Relaxed structures: Cd0.4375Mg0.5625S/GaAs on Ge(110)

Each layer is strained to the substrate's lattice, and an alloy is one quasirandom cell.

A superlattice of the two layers (As32Cd14Ga32Mg18S32), relaxed in r2SCAN:
128
Lattice="7.9903 0 0 0 11.3 0 0 0 32.4716" pbc="T T T"
S 5.949 4.039 1.027
S 2.038 4.093 0.968
Cd 7.969 5.62 0.96
S 1.999 9.717 0.966
S 5.993 9.699 0.978
Cd 4.003 11.296 0.977
Cd 7.984 11.293 0.982
Mg 4.009 5.528 1.06
Cd 2.002 2.691 3.116
Mg 5.997 2.695 3.108
Cd 2.01 8.312 3.084
Cd 5.984 8.324 3.123
S 4.067 1.24 3.193
S 7.927 1.243 3.198
S 0 6.805 3.208
S 3.999 6.755 3.156
S 2.004 9.819 5.129
S 5.992 4.043 5.153
S 2.002 4.11 5.231
Mg 7.973 5.447 5.207
Mg 4.016 5.46 5.213
S 5.986 9.753 5.23
Mg 4.014 11.172 5.192
Mg 7.971 11.166 5.199
S 3.996 1.296 7.167
S 7.986 1.307 7.172
Mg 2.001 2.677 7.199
Mg 5.986 2.69 7.189
S 4.066 6.816 7.238
S 7.926 6.868 7.176
Cd 2.016 8.305 7.166
Mg 5.981 8.308 7.194
S 2.055 4.037 9.216
S 5.993 9.64 9.221
S 5.924 3.966 9.273
Mg 4.012 5.472 9.282
Cd 7.963 5.476 9.294
S 1.999 9.707 9.272
Cd 4.018 11.219 9.293
Cd 7.969 11.216 9.291
S 7.924 1.254 11.444
Cd 2.007 2.705 11.366
Mg 5.988 2.707 11.356
S 3.998 6.734 11.374
Cd 2.014 8.303 11.364
Cd 5.975 8.318 11.369
S 4.067 1.236 11.457
S 7.988 6.79 11.461
S 5.991 4.052 13.39
S 1.999 9.827 13.377
Mg 7.975 11.162 13.447
S 2 4.104 13.48
Mg 4.008 5.461 13.453
Mg 7.977 5.453 13.487
S 5.99 9.759 13.453
Mg 4.01 11.162 13.464
Mg 5.993 2.713 15.423
Mg 5.993 8.357 15.439
S 3.999 1.287 15.484
S 7.986 1.282 15.475
Mg 1.996 2.697 15.455
S 4.04 6.895 15.457
S 7.945 6.896 15.478
Cd 1.996 8.437 15.519
As 1.996 4.343 17.442
As 5.993 4.324 17.444
As 5.992 9.99 17.443
Ga 4.019 0.095 17.542
Ga 7.965 0.095 17.539
Ga 4.002 5.709 17.523
Ga 7.983 5.71 17.532
As 1.997 10.053 17.526
As 3.999 7.232 19.442
As 7.986 7.234 19.447
As 3.997 1.597 19.465
As 7.988 1.597 19.464
Ga 1.998 3.016 19.472
Ga 5.992 3.014 19.483
Ga 1.998 8.64 19.498
Ga 5.992 8.659 19.474
Ga 0 5.819 21.449
Ga 3.995 5.819 21.45
Ga 0 0.163 21.453
Ga 3.995 0.162 21.453
As 1.997 4.406 21.48
As 5.993 4.409 21.485
As 1.998 10.049 21.491
As 5.992 10.051 21.481
As 3.995 1.58 23.448
As 0 7.23 23.45
As 0 1.581 23.451
Ga 1.998 2.992 23.473
Ga 5.992 2.992 23.476
As 3.995 7.228 23.455
Ga 1.998 8.639 23.485
Ga 5.992 8.639 23.476
Ga 0 0.168 25.445
Ga 3.995 0.167 25.44
Ga 7.989 5.816 25.442
As 1.997 4.405 25.47
As 5.993 4.403 25.476
Ga 3.996 5.815 25.451
As 1.997 10.058 25.475
As 5.993 10.057 25.47
As 0 1.576 27.443
As 3.995 1.581 27.431
As -0.001 7.234 27.43
As 3.995 7.235 27.445
Ga 1.997 2.99 27.469
Ga 5.993 2.99 27.477
Ga 1.997 8.645 27.473
Ga 5.993 8.645 27.471
Ga 0 0.17 29.44
Ga 3.994 0.171 29.417
Ga -0.001 5.827 29.421
As 2.001 4.426 29.458
As 5.989 4.424 29.47
Ga 3.995 5.846 29.452
As 2.001 10.058 29.478
As 5.989 10.061 29.477
As 0.001 1.575 31.422
As 3.993 1.56 31.405
Ga 2.003 2.936 31.39
Ga 5.986 2.931 31.405
As 7.989 7.212 31.41
Ga 2.025 8.548 31.403
Ga 5.966 8.548 31.4
As 3.997 7.142 31.503
